Relaxed structures: P4/mmm MnPt(110) on Im-3m W(110)

3 cells of MnPt(110) on 6 of W(110), with [1-1-1] along [1-13]; the film is strained by +1.8% and −4.9% in the plane and +1.7% along its normal. The learned potential PET-MAD placed the film on the substrate, for up to three pairs of terminations. DFT then relaxed up to 6 Å on each side of the interface, with the rest of the substrate held and the rest of the film rigid, and the same atoms of each slab alone.

The interface (18 Mn, 18 Pt and 36 W atoms), relaxed in r2SCAN+rVV10:
72
Lattice="0.9119 5.1584 0 -8.2069 0 0 0 0 38.4" pbc="T T F"
W -7.294 1.292 7.444
W -4.559 1.292 7.444
W -1.823 1.292 7.444
W -5.47 3.872 7.444
W -2.735 3.872 7.444
W 0.001 3.872 7.444
W -8.206 0.001 9.595
W -5.47 0.001 9.595
W -2.734 0.001 9.595
W -6.382 2.58 9.595
W -3.646 2.58 9.595
W -0.911 2.58 9.595
W -7.295 1.29 11.823
W -4.559 1.29 11.823
W -1.824 1.29 11.823
W -5.471 3.869 11.823
W -2.736 3.869 11.823
W 0 3.869 11.823
W 0.001 0.001 14.049
W -6.383 2.577 14.05
W -2.736 0.001 14.055
W -3.646 2.578 14.054
W -0.909 2.579 14.058
W -4.562 5.158 14.058
W -7.295 1.29 16.308
W -4.568 1.282 16.285
W -1.813 1.295 16.286
W -5.472 3.865 16.289
W -2.735 3.868 16.281
W 0.002 3.872 16.291
W -2.759 0.04 18.477
W -0.038 0.01 18.509
W -3.621 2.532 18.463
W -6.34 2.573 18.514
W -0.829 2.66 18.529
W -4.637 5.085 18.521
Pt -7.31 1.302 20.726
Mn -4.554 0.771 20.765
Mn -1.85 1.922 20.796
Pt -4.254 3.368 20.837
Mn -6.851 3.88 20.864
Pt -1.226 4.476 20.878
Mn -0.621 0.364 22.841
Mn -5.747 2.254 22.825
Pt -3.192 1.273 22.95
Pt -0.149 2.909 22.88
Mn -2.746 3.857 22.904
Pt -5.317 4.868 22.875
Mn -4.721 0.435 24.938
Pt -7.29 1.301 24.934
Mn -1.66 2.139 24.937
Pt -4.261 3.018 24.93
Mn -6.832 3.878 24.886
Pt -1.205 4.713 24.929
Mn -0.605 0.431 26.964
Pt -3.188 1.291 26.964
Mn -5.772 2.15 26.964
Pt -0.149 3.01 26.964
Mn -2.733 3.87 26.964
Pt -5.316 4.73 26.964
Mn -4.708 0.431 28.997
Pt -7.292 1.291 28.997
Mn -1.669 2.15 28.997
Pt -4.252 3.01 28.997
Mn -6.836 3.87 28.997
Pt -1.213 4.73 28.997
Mn -0.605 0.431 31.029
Pt -3.188 1.291 31.029
Mn -5.772 2.15 31.029
Pt -0.149 3.01 31.029
Mn -2.733 3.87 31.029
Pt -5.316 4.73 31.029

The strained slab of P4/mmm MnPt(110) alone (18 Mn and 18 Pt atoms), relaxed in r2SCAN+rVV10:
36
Lattice="0.9119 5.1584 0 -8.2069 0 0 0 0 24" pbc="T T F"
Mn -4.708 0.43 6.768
Mn -1.668 2.15 6.768
Mn -6.835 3.869 6.768
Pt -7.301 1.294 7.008
Pt -4.262 3.013 7.008
Pt -1.222 4.733 7.008
Mn -0.616 0.441 8.921
Pt -3.196 1.299 8.937
Mn -5.783 2.16 8.921
Pt -0.157 3.019 8.937
Mn -2.743 3.88 8.921
Pt -5.324 4.738 8.937
Mn -4.716 0.437 10.969
Pt -7.299 1.297 10.982
Mn -1.676 2.157 10.969
Pt -4.26 3.016 10.982
Mn -6.843 3.876 10.969
Pt -1.22 4.736 10.982
Mn -0.612 0.436 13.016
Pt -3.196 1.296 13.016
Mn -5.779 2.156 13.016
Pt -0.156 3.016 13.016
Mn -2.74 3.875 13.016
Pt -5.323 4.735 13.016
Mn -4.715 0.436 15.049
Pt -7.299 1.296 15.049
Mn -1.676 2.156 15.049
Pt -4.26 3.016 15.049
Mn -6.843 3.875 15.049
Pt -1.22 4.735 15.049
Mn -0.612 0.436 17.081
Pt -3.196 1.296 17.081
Mn -5.779 2.156 17.081
Pt -0.156 3.016 17.081
Mn -2.74 3.875 17.081
Pt -5.323 4.735 17.081
